Relaxed point defects in LaTaO4 (P21/c)

Each is one defect in a periodic cell, named by the atoms that it adds and removes. Nearby atoms may have rearranged, and its site needn't be the most stable one. Unless it was free, the lattice is the bulk crystal's, which may come from another functional.

One interstitial Cu atom (CuLa8O32Ta8, charge +3), loosely relaxed in r2SCAN:
49
Lattice="7.6702 -5.5761 0.0112 -7.6702 -5.5761 -0.0112 1.5603 -5.5761 -7.6627" pbc="T T T"
Cu 5.362 -11.166 -7.647
O 6.381 -9.682 -7.318
O -1.136 -9.24 -7.245
La 0.232 -12.526 -6.919
La 0.377 -7.09 -6.854
O 2.468 -11.258 -6.566
O 2.553 -5.72 -6.591
O 2.176 -13.888 -6.418
O 2.231 -8.347 -6.371
Ta 3.845 -7.115 -6.172
O -2.23 -11.593 -6.081
Ta 3.623 -12.702 -5.986
O 5.409 -11.649 -5.924
Ta -1.486 -9.809 -5.382
O -3.199 -8.846 -5.398
O 4.559 -8.806 -5.388
Ta 6.214 -9.807 -5.166
O 0.081 -11.028 -5.098
O 0.091 -5.477 -5.07
O 7.403 -8.387 -4.962
O -0.289 -8.406 -4.861
La 2.105 -4.349 -4.562
La 2.081 -9.895 -4.547
O 3.368 -6.534 -4.254
O 3.38 -12.079 -4.199
O -1.879 -10.246 -3.438
O -1.879 -4.652 -3.385
La -0.583 -12.438 -3.091
La -0.604 -6.834 -3.073
O -5.887 -8.347 -2.791
O 1.752 -8.365 -2.667
O 1.406 -5.697 -2.563
O 1.414 -11.302 -2.541
Ta 2.947 -6.95 -2.458
Ta -4.688 -6.946 -2.266
O 4.6 -7.957 -2.248
O -2.975 -7.905 -2.243
O 3.766 -5.113 -1.708
Ta -2.125 -9.628 -1.649
O -3.949 -5.161 -1.565
Ta -2.353 -4.062 -1.464
O -0.74 -2.829 -1.266
O -0.677 -8.444 -1.215
O 6.703 -5.494 -1.061
O -1.059 -5.455 -1.047
La 1.116 -4.082 -0.78
La 1.274 -9.802 -0.718
O -5.046 -7.509 -0.405
O 2.783 -7.078 -0.31

One interstitial Cu atom (CuLa8O32Ta8, charge +2, atomic moments summing to 0.9 μB), loosely relaxed in r2SCAN:
49
Lattice="7.6702 -5.5761 0.0112 -7.6702 -5.5761 -0.0112 1.5603 -5.5761 -7.6627" pbc="T T T"
O 6.46 -9.53 -7.326
O -1.107 -9.221 -7.284
La 0.211 -12.57 -6.957
La 0.373 -7.065 -6.89
O -5.085 -11.258 -6.646
O 2.529 -11.226 -6.614
O 2.173 -13.863 -6.419
O 2.236 -8.314 -6.4
Ta 3.848 -7.088 -6.186
O -2.203 -11.592 -6.106
Ta 3.667 -12.677 -6.042
O 5.442 -11.663 -5.892
O -3.186 -8.859 -5.456
Ta -1.459 -9.796 -5.421
O 4.558 -8.8 -5.419
O 0.113 -11.02 -5.156
Ta 6.233 -9.79 -5.245
O 0.134 -5.437 -5.117
O 7.4 -8.355 -4.952
O -0.268 -8.389 -4.903
La 2.104 -9.883 -4.586
La 2.139 -4.324 -4.572
O 3.383 -6.51 -4.28
O 3.357 -12.085 -4.23
O -1.828 -10.198 -3.472
O -1.857 -4.619 -3.423
La -0.57 -12.399 -3.118
La -0.614 -6.806 -3.133
O -5.875 -8.316 -2.812
O 1.795 -8.349 -2.742
O 1.393 -5.691 -2.586
O 1.418 -11.259 -2.546
Ta 2.963 -6.916 -2.447
O 4.639 -7.905 -2.273
O -2.958 -7.848 -2.259
Ta -4.683 -6.909 -2.291
O 3.756 -5.045 -1.802
Ta -2.14 -9.605 -1.659
O -3.937 -5.115 -1.606
Ta -2.319 -4.04 -1.516
O -0.648 -8.417 -1.282
O -0.708 -2.813 -1.303
O -0.998 -11.053 -1.089
O -1.055 -5.447 -1.07
La 1.157 -4.062 -0.811
La 1.316 -9.707 -0.745
O -5.033 -7.486 -0.429
O 2.735 -7.179 -0.367
Cu 3.816 -5.566 -0.016

One interstitial Cu atom (CuLa20O80Ta20, charge +1), relaxed in r2SCAN:
121
Lattice="6.1098 -5.5761 7.6739 -9.2305 0 7.6515 -7.6702 -11.1523 -0.0112" pbc="T T T"
O -2.638 -3.693 0.4
La -1.331 -1.502 0.756
O -6.627 -11.215 1.042
O -6.987 -8.304 1.3
Ta -5.389 -7.068 1.534
O -3.736 -6.041 1.61
O -4.674 -8.833 2.25
O -4.7 -3.255 2.212
Ta -3.018 -4.251 2.316
O -9.1 -11.045 2.541
O -1.413 -5.46 2.529
O -1.838 -2.821 2.784
La -7.098 -9.901 3.096
La 0.593 -4.33 3.06
O -5.849 -12.103 3.419
O -5.81 -6.503 3.428
O -11.092 -10.22 4.215
O -3.34 -10.202 4.228
O -3.409 -4.641 4.224
La -9.8 -6.822 4.548
La -2.114 -6.808 4.538
La -2.17 -1.261 4.571
O -7.406 -8.313 4.861
O 0.296 -8.325 4.883
O 0.254 -2.78 4.854
O -7.396 -2.746 4.871
O -7.827 -11.28 5.133
O -7.801 -5.675 5.102
O -0.13 -5.674 5.103
Ta -6.26 -12.515 5.299
Ta -6.208 -6.89 5.349
Ta 1.472 -6.884 5.345
Ta -6.214 -1.318 5.34
O -4.499 -7.853 5.429
O -4.533 -2.315 5.441
O -4.55 -13.457 5.453
O -5.452 -10.619 5.892
O -13.166 -10.679 6.034
O -5.474 -5.11 6.043
Ta -11.515 -9.653 6.106
Ta -3.685 -9.598 6.084
O 2.192 -5.104 6.062
Ta -3.808 -4.091 6.145
Ta -3.819 -15.229 6.157
O -9.919 -8.414 6.343
O -2.138 -8.427 6.338
O -2.202 -14.023 6.385
O -2.207 -2.869 6.372
O -10.297 -11.064 6.599
O -2.587 -11.08 6.633
O -10.274 -5.504 6.603
O -2.588 -5.508 6.603
La -8.018 -9.607 6.878
La -0.166 -9.638 6.936
La -7.899 -4.064 6.899
La -0.253 -4.098 6.911
O -6.599 -7.466 7.245
O -6.662 -13.079 7.259
O 1.066 -7.428 7.268
O -6.595 -1.874 7.255
Cu -5.384 -11.084 7.68
O -11.87 -9.268 8.037
O -4.193 -14.837 8.069
O -4.125 -9.232 8.052
O -4.189 -3.72 8.059
La -10.621 -12.663 8.379
La -2.785 -12.693 8.434
La -10.566 -7.073 8.392
La -2.863 -7.048 8.416
O -8.204 -11.221 8.677
O -0.495 -11.231 8.717
O -8.171 -5.644 8.684
O -0.535 -5.64 8.724
O -8.59 -8.276 8.931
O -8.589 -2.702 8.935
O -8.65 -13.871 8.972
O -0.914 -8.279 8.955
Ta -7.097 -12.699 9.215
Ta -6.972 -7.072 9.157
Ta 0.686 -7.055 9.183
Ta -6.99 -1.493 9.159
O -12.995 -11.612 9.266
O -5.311 -6.046 9.262
O 2.352 -6.037 9.283
O -5.339 -11.686 9.424
O -6.294 -14.447 9.885
Ta -12.226 -9.833 9.932
O -6.239 -8.845 9.859
O -6.265 -3.261 9.877
Ta -4.586 -15.408 9.966
Ta -4.527 -9.782 10.034
Ta -4.592 -4.266 9.981
O -10.645 -11.056 10.172
O -2.963 -11.018 10.184
O -2.989 -5.472 10.222
O -11.086 -13.977 10.431
O -11.035 -8.406 10.421
O -3.391 -13.982 10.453
O -3.372 -8.363 10.476
La -8.672 -9.875 10.733
La -8.676 -15.483 10.775
La -0.948 -9.884 10.759
O -7.452 -12.099 11.082
O -7.374 -6.516 11.076
O 0.287 -6.505 11.104
O -4.94 -10.195 11.902
O -4.976 -4.634 11.901
La -11.349 -12.428 12.231
La -3.707 -6.812 12.268
O -8.989 -13.891 12.546
O -9.377 -11.241 12.792
O -1.707 -5.681 12.799
Ta -7.796 -12.462 13.027
O -6.12 -13.467 13.063
O -6.085 -7.887 13.101
O -7.026 -10.685 13.701
Ta -5.363 -9.65 13.829
O -3.762 -8.442 14.046
O -4.178 -5.501 14.295
La -9.454 -15.221 14.578
O -8.153 -13.026 14.928
